Relaxed structures: amorphous SiO2/HfO2 with an oxide layer of 75% La and 25% Cs

Each slab has the added oxide between SiO2 below and HfO2 above. Learned potentials melted, quenched and relaxed it. DFT then relaxed only its middle, for up to 12 steps.

A slab (Cs2Hf24La6O106Si24), relaxed in r2SCAN:
162
Lattice="10.5 0 0 0 10.5 0 0 0 30" pbc="T T F"
O 8.869 8.301 5.375
O 10.175 5.834 5.496
O 0.759 0.532 5.633
O 6.502 7.397 5.622
O 6.655 10.052 5.625
O 0.396 3.266 5.678
O 6.299 2.237 5.761
O 8.28 4 5.777
O 0.887 8.255 5.937
Si 7.415 8.677 6.019
Si 10.03 7.358 6.063
Si 9.808 4.388 6.171
O 5.803 4.938 6.174
Si 6.811 3.659 6.368
Si 0.844 1.93 6.483
Si 6.358 0.833 6.606
Si 0.954 9.727 6.618
Si 6.037 6.415 6.817
O 2.39 1.992 7.046
O 4.859 0.7 7.322
O 2.43 9.941 7.286
O 7.738 0.859 7.505
O 4.779 7.23 7.459
O 9.678 7.114 7.626
O 10.159 9.803 7.64
O 10.222 1.77 7.683
O 7.6 8.695 7.662
Si 3.263 0.778 7.757
O 9.866 4.404 7.785
O 6.827 3.411 7.965
O 7.197 6.24 7.976
Si 9.21 0.554 8.152
Si 8.287 7.394 8.394
O 2.878 5.903 8.527
O 4.265 3.652 8.784
Si 3.914 7.117 8.802
Si 5.809 3.272 9.219
O 3.297 0.984 9.349
O 1.565 3.814 9.343
Si 10.483 4.295 9.294
Si 3.018 4.513 9.348
O 3.285 8.415 9.486
O 8.874 0.617 9.711
O 5.809 1.747 9.76
O 10.437 5.78 9.976
O 5.025 6.605 9.951
O 8.464 7.507 9.976
O 9.793 3.143 10.234
O 6.136 4.301 10.43
Si 4.496 1.073 10.476
Si 9.416 1.645 10.838
Si 9.839 7.081 10.772
O 0.196 8.468 10.82
O 3.491 4.799 10.908
O 4.819 10.024 10.937
Si 5.055 5.377 11.011
Si 3.55 8.958 11.034
O 0.296 0.852 11.259
O 2.281 9.876 11.412
O 4.054 1.95 11.72
Si 0.705 9.782 11.709
O 8.383 1.83 12.032
O 3.769 7.853 12.141
O 9.398 6.614 12.24
La 1.855 2.847 12.453
O 5.459 5.659 12.557
O 1.012 5.027 12.701
Cs 6.867 8.418 12.857
O 0.301 9.586 13.228
Si 10.226 5.743 13.402
O 6.451 3.37 13.633
Hf 8.587 2.788 13.806
O 3.856 3.995 13.82
Si 5.395 4.574 13.845
O 2.529 1.255 13.899
O 10.496 2.234 13.87
La 2.661 6.624 13.857
O 9.114 4.736 14.021
La 4.71 1.585 14.128
O 0.396 6.767 14.438
La 0.885 0.313 15.039
O 8.059 1.676 15.313
O 5.535 5.345 15.259
O 3.12 8.582 15.372
O 5.404 10.176 15.65
O 2.919 6.018 16.055
O 4.996 2.599 16.28
Si 3.994 9.633 16.25
O 3.035 0.464 16.436
Hf 4.229 4.597 16.744
Cs 9.23 6.255 16.71
O 2.57 3.483 16.84
La 6.765 1.293 17.077
O 0.943 8.806 17.072
Hf 2.543 7.425 17.393
O 4.105 8.847 17.69
Hf 3.155 1.952 17.816
O 4.255 6.142 18.302
O 8.984 10.269 18.263
O 1.277 6.196 18.379
O 1.336 0.996 18.566
O 4.744 3.61 18.608
O 4.775 0.889 18.684
Hf 0.375 9.601 18.739
O 7.727 1.962 19.247
O 7.999 5.214 19.21
O 2.072 8.467 19.562
O 9.902 8.057 19.705
O 2.857 2.826 19.927
O 7.215 8.736 19.87
Hf 8.137 0.061 20.032
Hf 4.671 5.172 19.988
La 4.451 9.217 20.07
Hf 1.079 6.765 20.211
O 10.105 3.176 20.268
Hf 8.133 3.606 20.315
Hf 8.134 6.971 20.303
Hf 1.087 1.958 20.362
Hf 4.801 2.049 20.353
O 10.04 0.372 20.744
O 6.069 3.577 20.774
O 2.904 5.814 20.802
O 6.233 6.204 20.807
O 3.102 0.489 20.874
O 6.199 0.509 20.862
O 9.833 5.869 20.925
O 1.117 1.925 22.458
O 4.62 1.92 22.457
O 8.125 1.924 22.461
O 1.12 7.176 22.47
O 4.622 7.171 22.466
O 8.128 7.173 22.465
O 1.123 4.648 22.665
O 4.62 4.644 22.655
O 8.125 4.647 22.66
O 1.124 9.895 22.657
O 4.625 9.893 22.651
O 8.128 9.896 22.655
Hf 2.875 0.51 22.937
Hf 6.376 0.511 22.941
Hf 9.876 0.515 22.943
Hf 6.372 5.761 22.946
Hf 2.873 5.762 22.953
Hf 9.874 5.765 22.954
Hf 1.122 3.173 24.047
Hf 4.621 3.173 24.043
Hf 8.123 3.175 24.047
Hf 4.626 8.427 24.047
Hf 8.127 8.427 24.048
Hf 1.125 8.429 24.052
O 2.87 1.88 24.408
O 6.372 1.88 24.413
O 9.872 1.882 24.418
O 2.875 7.134 24.424
O 6.377 7.131 24.418
O 9.874 7.135 24.427
O 2.874 4.322 24.48
O 6.369 4.322 24.47
O 9.872 4.324 24.48
O 2.878 9.576 24.471
O 6.376 9.574 24.469
O 9.876 9.578 24.475

A slab (Cs2Hf24La6O106Si24), relaxed in r2SCAN:
162
Lattice="10.5 0 0 0 10.5 0 0 0 30" pbc="T T F"
O 4.819 0.511 5.439
O 2.461 5.691 5.603
O 5.513 8.206 5.591
O 7.657 6.452 5.745
O 1.726 8.403 5.706
O 7.354 10.024 5.707
O 10.147 10.12 5.68
O 2.208 0.648 5.768
O 3.628 3.132 5.794
O 5.112 5.533 5.78
O 10.402 6.494 5.973
Si 5.764 9.775 6.035
Si 3.611 1.467 6.116
Si 3.704 4.766 6.206
Si 6.106 6.777 6.183
Si 1.471 6.856 6.241
Si 1.202 9.896 6.186
Si 8.765 9.824 6.524
Si 8.962 6.721 6.715
O 8.879 8.307 7.12
O 5.441 9.821 7.642
O 8.666 0.412 7.714
O 3.866 1.414 7.716
O 3.632 4.993 7.827
O 1.766 6.825 7.85
O 6.324 6.992 7.789
O 1.096 9.805 7.79
O 8.414 3.063 7.862
O 8.94 5.704 7.995
Si 5.03 0.634 8.533
Si 7.987 1.631 8.511
O 6.371 1.542 8.584
Si 3.048 6.274 8.671
Si 8.961 4.293 8.791
O 4.09 7.516 8.87
O 0.04 3.918 9.152
Si 5.64 7.223 9.249
Si 1.144 9.978 9.442
O 0.49 1.007 9.722
O 6.345 8.462 10.045
O 4.919 0.249 10.061
O 8.489 1.647 10.058
Si 0.57 2.649 10.141
O 2.255 6.125 10.096
O 0.63 8.476 10.089
O 8.269 4.495 10.234
O 2.592 10.081 10.169
O 5.558 5.968 10.278
O 2.135 2.87 10.418
Si 1.006 6.974 10.761
O 10.176 6.037 10.926
Si 5.932 9.771 10.906
O 4.224 3.976 11.382
Si 9.434 4.648 11.39
O 10.279 3.243 11.477
O 7.2 10.49 11.507
Si 3.354 10.245 11.62
Si 8.215 1.3 11.657
Si 4.921 5.408 11.699
Si 3.002 2.951 11.806
O 4.822 9.513 12.03
O 3.385 1.317 12.079
O 7.366 2.57 12.27
O 1.413 7.049 12.334
O 4.024 6.637 12.357
O 9.433 0.769 12.515
O 2.58 9.198 12.608
O 6.156 5.037 12.677
O 8.7 4.806 12.829
Cs 8.716 8.141 12.921
Si 2.802 7.599 13
O 2.315 3.548 13.085
Si 7.29 3.952 13.149
O 2.784 7.397 14.58
La 0.054 0.741 14.689
O 7.121 3.655 14.694
Cs 4.467 0.236 14.92
La 2.05 4.762 15.075
O 1.738 9.915 15.223
O 7.937 0.784 15.504
O 1.265 2.526 15.571
O 7.291 8.05 15.575
O 9.894 8.809 15.83
O 0.569 6.383 15.915
O 4.107 5.248 15.997
Hf 1.452 8.246 16.172
Hf 7.498 2.604 16.441
O 9.298 3.537 16.494
La 8.872 6.14 16.55
La 5.242 7.238 16.54
Hf 8.181 9.593 16.562
O 5.524 1.904 16.932
O 10.026 0.733 17.164
O 3.295 8.209 17.248
Hf 0.437 2.668 17.394
O 6.845 4.3 17.524
La 4.272 3.754 17.681
O 1.737 4.226 17.714
O 6.333 9.55 17.727
O 6.982 6.916 18.067
O 7.683 1.628 18.328
O 1.112 8.536 18.279
O 1.61 1.354 18.488
O 8.82 9.026 18.472
Hf 5.766 0.835 18.704
O 9.17 5.665 18.797
Hf 0.182 10.244 18.796
O 3.958 10.455 18.978
O 10.011 3.084 19.287
Hf 7.291 5.145 19.29
Hf 2.99 8.722 19.25
O 5.044 5.17 19.36
Hf 7.074 8.538 19.415
O 4.633 2.307 19.539
O 4.872 7.993 19.592
La 0.776 5.114 19.683
Hf 2.865 1.527 20.055
Hf 8.641 1.941 20.065
O 9.711 0.326 20.311
O 6.83 10.429 20.314
O 2.565 6.869 20.355
O 1.909 10.179 20.449
O 7.338 3.501 20.531
O 2.039 3.333 20.569
O 6.843 6.787 20.607
Hf 4.576 6.364 20.714
O 3.312 1.656 22.179
O 8.565 1.656 22.197
O 3.307 5.154 22.178
O 8.56 5.16 22.196
O 3.313 8.669 22.18
O 8.568 8.666 22.197
O 0.782 1.656 22.383
O 6.039 1.658 22.389
O 0.779 5.155 22.38
O 6.034 5.16 22.383
O 0.785 8.658 22.385
O 6.04 8.661 22.388
Hf 1.896 3.406 22.663
Hf 7.15 3.408 22.679
Hf 1.894 6.907 22.661
Hf 7.149 6.909 22.68
Hf 1.9 10.408 22.665
Hf 7.154 10.409 22.682
Hf 4.559 1.657 23.77
Hf 9.816 1.653 23.78
Hf 4.558 5.157 23.767
Hf 9.814 5.154 23.779
Hf 4.562 8.661 23.768
Hf 9.819 8.656 23.78
O 3.265 3.409 24.136
O 3.265 6.91 24.131
O 3.268 10.413 24.141
O 0.461 3.405 24.197
O 5.705 3.411 24.197
O 8.518 3.407 24.153
O 0.462 6.902 24.195
O 5.704 6.908 24.198
O 8.519 6.909 24.153
O 0.466 10.405 24.2
O 5.708 10.408 24.202
O 8.523 10.408 24.159

A slab (Cs2Hf24La6O106Si24), relaxed in r2SCAN:
162
Lattice="10.5 0 0 0 10.5 0 0 0 30" pbc="T T F"
O 3.666 2.724 5.45
O 3.032 5.545 5.373
O 1.016 7.548 5.408
O 10.329 9.98 5.598
O 8.821 7.913 5.674
O 4.324 0.111 5.835
O 6.169 8.656 5.798
O 1.853 0.997 5.981
O 6.963 6.157 6.038
O 3.54 8.05 6.036
O 9.912 2.078 6.095
Si 3.625 4.202 6.139
Si 2.386 6.914 6.055
Si 10.304 8.427 6.077
Si 3.38 1.358 6.302
Si 7.364 7.682 6.342
Si 0.332 0.782 6.417
Si 4.714 9.126 6.379
O 7.902 3.769 6.527
O 5.187 4.408 6.507
O 10.488 4.592 6.818
Si 6.7 4.818 6.884
Si 9.413 3.357 6.962
O 2.556 3.998 7.363
O 1.871 6.428 7.539
O 10.494 8.426 7.707
Si 1.29 4.928 7.775
O 3.558 1.579 7.909
O 7.48 7.823 7.941
O 0.295 0.471 8.02
O 4.841 9.188 7.981
O 9.469 2.91 8.523
O 6.757 5.049 8.495
Si 10.331 9.633 8.796
O 4.723 3.605 9.123
O 8.753 9.76 9.156
Si 3.998 2.119 9.33
Si 7.736 8.534 9.348
O 1.174 4.522 9.356
Si 4.967 9.645 9.542
Si 5.66 4.842 9.658
O 4.744 0.742 9.888
O 4.839 6.202 10
O 6.458 9.249 10.014
Si 9.249 3.223 10.079
O 2.69 2.389 10.247
O 0.625 9.545 10.159
O 8.247 7.361 10.3
O 9.126 4.817 10.405
O 4.058 8.7 10.521
O 7.944 2.421 10.63
Si 1.502 3.473 10.582
O 0.1 2.603 10.781
O 6.393 4.486 11.037
Si 9.075 6.274 11.14
Si 4.085 7.171 11.096
O 2.606 6.549 11.206
O 0.062 6.855 11.294
Si 7.04 3.157 11.795
O 1.844 4.046 12.02
Si 1.397 7.054 12.188
La 0.566 10.451 12.199
O 5.747 2.45 12.367
O 8.368 6.223 12.584
O 4.709 6.966 12.598
O 1.774 8.573 12.621
O 8.218 3.611 12.856
La 4.279 4.27 13.043
Cs 5.702 10.323 13.317
O 1.218 6.284 13.604
Si 7.871 5.042 13.658
O 6.3 5.017 13.774
O 0.066 1.632 13.893
La 0.521 3.978 14.104
O 10.223 9.353 14.149
Si 4.873 7.207 14.302
O 2.745 3.815 14.645
O 6.391 7.648 14.583
O 3.877 8.414 14.695
O 8.926 5.241 14.847
O 4.249 5.921 15.13
La 1.682 8.15 15.141
La 8.563 8.007 15.169
Hf 10.14 0.566 15.493
O 8.261 10.363 15.695
O 5.536 3.255 15.921
O 1.581 10.416 15.945
O 4.909 0.411 16.087
Hf 3.948 4.144 16.315
O 9.606 2.057 16.736
O 10.284 7.664 16.727
O 2.796 2.564 16.908
Hf 3.263 0.574 16.982
La 6.769 1.636 17.003
Cs 5.846 8.005 17.482
O 4.046 4.443 18.354
O 8.056 3.507 18.507
O 8.34 8.969 18.477
O 3.655 9.493 18.451
O 1.187 1.472 18.618
O 4.295 1.528 18.577
Hf 9.895 2.648 18.624
O 0.947 4.036 18.566
Hf 10.034 7.947 18.706
O 1.241 9.218 18.651
Hf 2.727 2.787 19.045
O 6.547 0.756 19.204
Si 2.62 8.261 19.295
O 6.433 6.102 19.428
O 1.42 7.019 19.436
O 3.828 7.14 19.432
O 9.459 6.188 19.537
O 9.51 1.048 19.827
Hf 4.561 0.107 20.043
Hf 7.814 4.811 19.993
Hf 4.674 5.404 20.032
Hf 0.959 0.14 20.143
Hf 0.763 5.242 20.14
Hf 7.933 10.116 20.058
O 2.768 1.257 20.507
O 9.746 3.85 20.583
O 2.672 4.234 20.57
O 9.867 9.116 20.587
O 6.117 9.262 20.632
O 6.099 3.915 20.651
O 2.679 9.181 20.663
O 7.947 5.15 22.245
O 0.942 5.151 22.245
O 4.451 5.151 22.241
O 0.945 10.404 22.245
O 4.452 10.406 22.239
O 7.955 10.4 22.248
O 0.946 2.626 22.433
O 4.449 2.629 22.434
O 7.946 2.622 22.434
O 0.95 7.879 22.436
O 4.454 7.881 22.424
O 7.956 7.876 22.436
Hf 2.696 3.747 22.727
Hf 6.2 3.747 22.728
Hf 9.695 3.745 22.727
Hf 2.703 8.998 22.723
Hf 6.206 8.998 22.723
Hf 9.703 8.999 22.734
Hf 0.948 1.162 23.826
Hf 4.45 1.163 23.823
Hf 7.948 1.162 23.829
Hf 0.947 6.413 23.825
Hf 4.45 6.416 23.818
Hf 7.949 6.411 23.826
O 2.698 5.126 24.191
O 6.2 5.125 24.197
O 9.697 5.122 24.197
O 2.703 7.565 24.248
O 6.198 7.566 24.248
O 2.704 10.374 24.19
O 6.2 10.375 24.192
O 9.703 10.373 24.205
O 2.697 2.315 24.253
O 6.198 2.316 24.258
O 9.697 2.314 24.254
O 9.7 7.563 24.261

A slab (Cs2Hf24La6O106Si24), relaxed in r2SCAN:
162
Lattice="10.5 0 0 0 10.5 0 0 0 30" pbc="T T F"
O 9.397 2.346 5.383
O 0.727 4.237 5.417
O 8.346 4.826 5.39
Si 9.644 3.925 5.785
O 1.41 1.772 5.853
O 10.32 10.194 5.874
O 6.551 6.678 5.997
O 3.377 3.662 6.061
Si 10.37 1.303 6.169
Si 1.814 3.294 6.263
O 2.364 9.515 6.378
Si 7.235 5.285 6.507
O 4.699 8.564 6.602
O 6.019 4.172 6.652
Si 0.819 9.331 6.829
O 4.219 6.012 6.922
Si 4.443 4.417 7.044
Si 5.361 7.169 6.989
O 0.429 7.787 7.157
O 9.6 4.135 7.372
Si 3.451 9.07 7.506
O 9.992 1.498 7.751
O 1.483 3.366 7.861
O 7.773 5.666 8.016
O 2.749 7.837 8.344
O 0.869 9.965 8.329
Si 0.24 4.218 8.491
Si 1.226 7.245 8.506
O 5.928 7.349 8.517
O 4.053 10.207 8.509
O 4.112 3.984 8.569
O 0.948 5.666 8.602
Si 10.428 0.563 9.004
O 5.388 1.835 9.247
Si 6.634 6.001 9.33
Si 5.082 0.292 9.585
O 6.575 4.174 9.643
O 6.525 10.075 9.6
O 9.101 0.034 9.714
Si 5.146 3.382 9.651
O 10.124 3.709 9.895
O 0.901 7.77 10.013
O 0.766 1.353 10.136
O 5.135 5.926 10.259
O 7.637 6.455 10.618
Si 7.752 10.402 10.593
Si 0.511 2.749 10.916
O 1.933 3.52 10.987
O 4.454 0.081 11.069
O 4.545 3.244 11.18
Si 1.739 7.963 11.396
O 8.089 9.012 11.412
O 3.182 7.22 11.505
O 7.523 1.12 11.624
Si 4.708 6.683 11.59
O 2.005 9.601 11.587
La 8.009 3.562 11.694
Si 7.391 7.572 11.822
Si 3.134 3.041 11.933
O 5.786 7.877 11.888
Si 3.258 10.476 12.133
O 10.169 2.688 12.252
O 2.813 1.522 12.423
O 0.732 7.574 12.554
O 4.978 5.671 12.858
O 8.091 7.222 13.219
La 9.864 9.311 13.172
O 3.074 3.932 13.27
O 3.758 9.87 13.533
O 7.461 3.407 13.713
Si 4.229 4.831 14.016
Cs 0.156 5.394 14.211
La 6.656 1.241 14.26
O 7.965 9.926 14.42
O 5.081 3.857 14.942
O 3.333 5.876 14.873
O 10.205 8.27 15.078
Si 3.686 9.818 15.194
O 4.282 8.326 15.548
O 4.695 0.478 15.676
La 7.519 8.049 15.654
O 2.13 9.861 15.703
Cs 2.377 2.569 15.796
O 7.965 1.979 16.031
Si 3.728 6.884 16.098
La 7.036 4.079 16.243
O 8.446 5.987 16.429
Hf 0.712 8.632 16.69
O 5.104 6.287 16.767
O 2.198 7.053 16.75
O 9.034 8.565 17.329
La 8.773 0.92 17.904
O 0.509 10.171 18.064
O 6.585 2.507 18.294
Hf 8.844 6.622 18.321
O 6.785 10.268 18.285
O 0.401 2.314 18.377
O 6.917 7.582 18.445
O 3.516 2.244 18.5
O 3.513 5.005 18.459
O 0.376 7.571 18.47
O 3.539 10.244 18.495
Hf 5.221 0.941 18.792
O 7.36 5.099 18.761
O 10.323 5.16 18.795
O 3.636 7.49 18.758
Hf 1.9 0.954 18.92
Hf 1.909 6.239 18.938
Hf 5.326 6.288 18.876
Hf 0.166 3.55 19.944
Hf 7.09 8.979 19.937
Hf 6.924 3.551 19.978
Hf 3.565 3.657 19.989
Hf 0.02 8.938 20.03
O 8.875 10.088 20.012
Hf 3.599 8.937 20.101
O 8.799 2.721 20.303
O 1.843 4.755 20.319
O 5.282 4.784 20.263
O 5.332 10.089 20.324
O 8.863 7.521 20.356
O 1.757 10.055 20.359
O 5.292 2.231 20.473
O 1.837 2.253 20.512
O 1.821 7.516 20.535
O 5.397 7.567 20.524
O 0.069 3.458 22.142
O 3.575 3.455 22.139
O 7.075 3.456 22.14
O 0.068 8.71 22.154
O 3.575 8.706 22.151
O 7.076 8.708 22.153
O 0.076 0.93 22.34
O 3.577 0.928 22.337
O 7.078 0.928 22.34
O 0.078 6.183 22.347
O 3.577 6.181 22.343
O 7.079 6.181 22.345
Hf 1.827 2.044 22.623
Hf 5.328 2.043 22.623
Hf 8.826 2.046 22.625
Hf 1.827 7.296 22.637
Hf 5.329 7.295 22.636
Hf 8.827 7.299 22.64
Hf 0.077 4.707 23.729
Hf 3.577 4.706 23.726
Hf 7.078 4.705 23.728
Hf 0.076 9.963 23.735
Hf 3.577 9.961 23.732
Hf 7.077 9.961 23.734
O 1.826 3.413 24.093
O 5.327 3.412 24.095
O 8.825 3.413 24.1
O 1.824 8.667 24.107
O 5.326 8.666 24.108
O 8.824 8.667 24.115
O 1.828 0.608 24.154
O 5.326 0.608 24.154
O 8.827 0.61 24.157
O 1.83 5.853 24.16
O 5.327 5.852 24.158
O 8.829 5.854 24.161

A slab (Cs2Hf24La6O106Si24), relaxed in r2SCAN:
162
Lattice="10.5 0 0 0 10.5 0 0 0 30" pbc="T T F"
O 9.19 0.723 5.34
O 6.332 1.3 5.319
O 3.861 0.31 5.482
O 1.359 10.039 5.566
O 3.289 8.157 5.746
O 3.444 5.372 5.898
Si 7.74 1.018 6.093
Si 2.856 9.693 6.128
Si 10.483 0.13 6.211
Si 4.929 1.329 6.173
O 4.402 2.863 6.253
Si 3.821 6.833 6.525
O 5.456 6.79 6.542
Si 3.469 4.04 6.848
O 7.414 4.981 6.812
O 1.947 3.514 6.898
O 8.003 7.577 6.908
O 7.447 10.14 6.875
O 9.841 3.925 7.046
O 0.426 1.409 7.081
O 7.867 2.301 7.08
O 9.927 9.384 7.084
Si 6.879 6.454 7.237
Si 0.567 2.962 7.472
Si 8.284 3.799 7.508
Si 8.409 9.022 7.513
O 5.157 0.792 7.706
O 3.045 9.826 7.758
O 3.082 6.84 8.003
O 3.98 4.497 8.353
O 5.314 8.679 8.526
Si 4.472 10.071 8.532
O 6.716 6.516 8.856
O 0.556 2.949 9.09
O 8.104 3.951 9.099
O 8.279 9.181 9.105
Si 3.47 5.795 9.213
Si 5.763 7.57 9.644
Cs 1.234 8.657 9.992
O 4.532 6.641 10.131
O 4.183 10.277 10.099
O 2.231 5.436 10.155
O 2.341 1.456 10.252
Si 0.965 2.265 10.487
O 5.941 3.482 10.576
Si 7.501 3.847 10.583
Si 7.805 9.376 10.637
O 6.529 8.375 10.83
O 7.668 0.448 10.944
O 10.328 1.205 11.002
Si 3.384 0.661 11.25
O 8.373 2.821 11.434
O 7.752 5.264 11.383
O 1.235 3.428 11.567
O 10.079 6.678 11.552
O 8.994 8.999 11.636
Si 8.849 1.315 11.742
Si 2.252 4.71 11.666
O 3.78 4.169 11.81
O 4.511 1.641 11.872
Si 5.036 3.163 11.922
Si 9.026 5.684 12.292
O 2.577 10.363 12.356
Si 9.668 7.922 12.618
O 1.878 5.7 12.807
O 5.926 3.468 13.216
O 9.64 4.511 13.164
O 8.959 1.026 13.301
O 8.482 6.942 13.291
O 0.358 8.575 13.395
O 4.517 7.228 13.656
La 6.039 5.844 13.958
La 1.051 0.344 14.254
La 2.339 7.325 14.32
Si 9.737 4.588 14.821
La 7.504 2.306 14.887
O 2.38 2.059 15.277
O 10.169 3.079 15.278
O 8.147 4.69 15.256
O 0.058 5.816 15.409
O 2.129 9.441 15.719
O 4.917 4.468 15.909
Cs 5.338 9.399 16.025
O 5.565 1.813 16.129
O 8.961 8.738 16.078
O 3.462 6.564 16.227
O 6.175 6.641 16.342
Hf 3.898 2.754 16.475
O 0.286 0.601 16.743
O 8.091 1.195 16.748
Hf 0.915 2.569 16.795
Si 4.85 5.85 16.782
La 8.616 6.666 16.938
O 2.216 4.161 16.982
Hf 9.019 10.067 17.509
Hf 1.829 9.954 17.695
O 2.666 1.381 17.765
Hf 2.231 5.996 17.802
O 0.458 6.815 18.022
O 3.064 8.316 18.179
O 4.356 5.7 18.338
O 7.663 8.525 18.319
O 0.036 3.18 18.426
O 4.385 3.047 18.478
La 6.925 2.247 18.602
O 7.492 4.555 18.59
O 0.146 9.29 18.642
O 8.119 0.406 19.301
O 5.141 0.008 19.497
O 2.092 5.264 19.685
Hf 3.68 1.487 19.79
O 2.507 10.366 19.773
Hf 0.198 7.58 19.897
O 9.695 5.72 19.998
Hf 3.77 8.827 19.962
Hf 0.399 3.992 20.122
Hf 4.168 4.476 20.088
Hf 7.238 9.3 20.056
O 2.226 2.854 20.537
Hf 7.772 5.002 20.453
O 5.267 2.685 20.61
O 8.962 3.31 20.629
O 5.781 5.273 20.616
O 2.047 7.902 20.614
O 5.596 8.16 20.578
O 8.936 8.243 20.62
O 0.32 1.304 22.206
O 3.816 1.304 22.208
O 7.319 1.304 22.208
O 0.32 6.555 22.211
O 3.817 6.554 22.212
O 7.316 6.556 22.212
O 0.317 3.825 22.399
O 3.818 3.826 22.404
O 7.318 3.826 22.402
O 0.318 9.075 22.402
O 3.821 9.078 22.401
O 7.317 9.076 22.405
Hf 2.067 2.708 22.692
Hf 5.567 2.709 22.692
Hf 9.068 2.708 22.692
Hf 2.069 7.958 22.695
Hf 5.566 7.957 22.698
Hf 9.068 7.958 22.696
Hf 0.319 0.043 23.788
Hf 3.819 0.043 23.79
Hf 7.318 0.041 23.791
Hf 0.318 5.291 23.79
Hf 3.817 5.292 23.793
Hf 7.318 5.292 23.791
O 2.067 1.332 24.165
O 5.569 1.326 24.159
O 9.068 1.328 24.161
O 2.065 4.14 24.219
O 5.569 4.137 24.221
O 9.068 4.138 24.219
O 2.068 6.582 24.167
O 5.565 6.577 24.167
O 9.068 6.579 24.165
O 2.069 9.392 24.218
O 5.567 9.386 24.226
O 9.069 9.388 24.223

A slab (Cs2Hf24La6O106Si24), relaxed in r2SCAN:
162
Lattice="10.5 0 0 0 10.5 0 0 0 30" pbc="T T F"
O 3.067 4.83 5.404
O 5.625 4.54 5.524
O 4.667 7.1 5.473
O 2.52 8.545 5.599
O 5.421 1.825 5.785
O 1.335 2.779 5.814
Si 4.436 5.567 5.918
O 0.04 7.7 5.934
O 4.965 9.688 5.917
O 0.708 10.421 5.857
O 9.241 5.176 6.045
Si 4.02 8.399 6.209
O 3.071 0.876 6.306
O 7.597 3.036 6.283
Si 1.106 8.886 6.317
Si 1.522 1.25 6.42
Si 5.995 3.208 6.389
Si 2.011 4.146 6.446
Si 4.64 0.647 6.551
Si 10.241 6.297 6.712
O 1.077 5.396 6.9
Si 8.636 4.002 7.014
O 4.352 5.691 7.539
O 9.753 3.099 7.755
O 2.792 3.655 7.8
O 3.855 8.33 7.838
O 5.402 3.393 7.913
O 1.316 8.785 7.943
O 1.115 1.322 7.965
O 5.012 0.699 8.135
O 9.558 6.74 8.132
O 7.817 4.798 8.17
O 7.699 9.443 8.332
Si 4.153 4.334 8.398
Si 10.461 2.067 8.773
Si 2.661 8.774 8.861
Si 8.626 5.834 9.1
O 9.418 0.952 9.24
Si 8.305 10.354 9.372
Si 4.453 0.455 9.619
O 3.016 10.183 9.563
O 7.493 6.82 9.77
O 0.532 2.872 10.022
O 4.306 4.574 9.959
O 2.398 7.715 10.092
O 4.249 1.873 10.333
O 9.356 5.106 10.313
O 4.881 7.389 10.361
O 5.416 10.089 10.575
Si 6.376 7.025 10.879
O 7.901 10.496 10.924
Si 3.507 7.367 11.235
Si 4.695 4.826 11.502
Si 0.88 2.975 11.6
O 6.102 5.633 11.713
Si 6.573 9.876 11.678
O 2.462 3.083 11.759
Si 3.806 2.212 11.861
Si 9.383 4.931 11.94
O 6.721 8.253 11.9
O 3.471 5.852 11.958
O 0.433 4.429 12.216
O 0.316 1.648 12.317
O 4.824 3.446 12.347
O 8.466 3.76 12.523
O 9.229 6.469 12.537
O 3.373 8.297 12.532
O 9.789 9.377 12.618
O 3.66 0.951 12.793
O 6.536 0.085 13.095
La 1.703 10.059 13.147
La 8.796 1.234 13.34
Si 9.579 7.917 13.313
O 0.558 7.691 13.982
La 2.214 6.206 14.38
O 8.31 8.049 14.351
La 5.003 8.611 14.551
O 1.473 1.272 14.846
Cs 7.686 5.187 14.925
O 4.56 6.298 15.106
O 2.899 9.362 15.074
O 9.674 2.775 15.167
O 1.581 4.048 15.187
Cs 4.892 1.987 15.313
Si 0.78 2.627 15.367
O 9.17 0.181 15.557
O 6.498 9.673 15.959
Hf 8.378 8.997 16.108
O 9.323 7.254 16.727
O 1.952 6.362 16.774
O 3.904 4.172 16.932
La 1.996 10.368 16.936
O 0.999 2.491 17.018
O 4.746 8.08 16.99
Hf 4.692 6.121 17.149
Hf 2.008 4.332 17.331
La 9.051 1.902 17.434
Hf 5.766 9.521 17.985
O 10.285 0.034 18.11
O 3.981 0.221 18.09
O 6.542 5.816 18.095
O 7.661 8.654 18.15
O 6.823 0.879 18.197
O 0.103 5.269 18.37
Hf 8.782 7.063 18.563
O 3.353 5.906 18.726
Hf 1.514 7.014 18.809
O 2.27 8.814 18.887
O 7.768 3.285 19.205
O 2.018 3.629 19.327
O 10.29 7.933 19.376
O 10.246 2.352 19.582
O 5.067 8.805 19.678
O 5.282 3.399 19.913
Hf 6.762 4.901 19.918
Hf 10.356 0.343 20.026
Hf 6.701 1.711 19.954
Hf 3.568 9.989 20.025
Hf 0.113 4.245 20.065
Hf 3.629 4.516 20.19
O 8.633 5.703 20.323
O 1.743 0.575 20.56
O 8.442 0.766 20.575
O 5.009 0.853 20.614
O 1.568 5.849 20.57
O 5.116 5.868 20.627
O 3.361 4.639 22.207
O 6.861 4.64 22.205
O 10.364 4.641 22.206
O 3.362 9.889 22.205
O 6.863 9.89 22.203
O 10.363 9.891 22.204
O 3.364 1.917 22.4
O 6.863 1.917 22.398
O 10.364 1.918 22.399
O 3.363 7.166 22.402
O 6.864 7.166 22.398
O 10.364 7.167 22.399
Hf 1.613 0.804 22.689
Hf 5.113 0.804 22.688
Hf 8.614 0.804 22.687
Hf 1.612 6.053 22.691
Hf 5.113 6.053 22.69
Hf 8.614 6.053 22.69
Hf 3.364 3.389 23.79
Hf 6.863 3.389 23.789
Hf 10.364 3.389 23.788
Hf 3.364 8.639 23.79
Hf 6.864 8.639 23.786
Hf 10.364 8.64 23.789
O 1.614 2.242 24.213
O 5.113 2.243 24.213
O 8.613 2.242 24.212
O 1.61 4.684 24.166
O 5.113 4.685 24.165
O 8.613 4.683 24.162
O 1.613 7.493 24.215
O 5.115 7.494 24.212
O 8.613 7.492 24.214
O 1.611 9.934 24.163
O 5.114 9.935 24.162
O 8.612 9.933 24.16
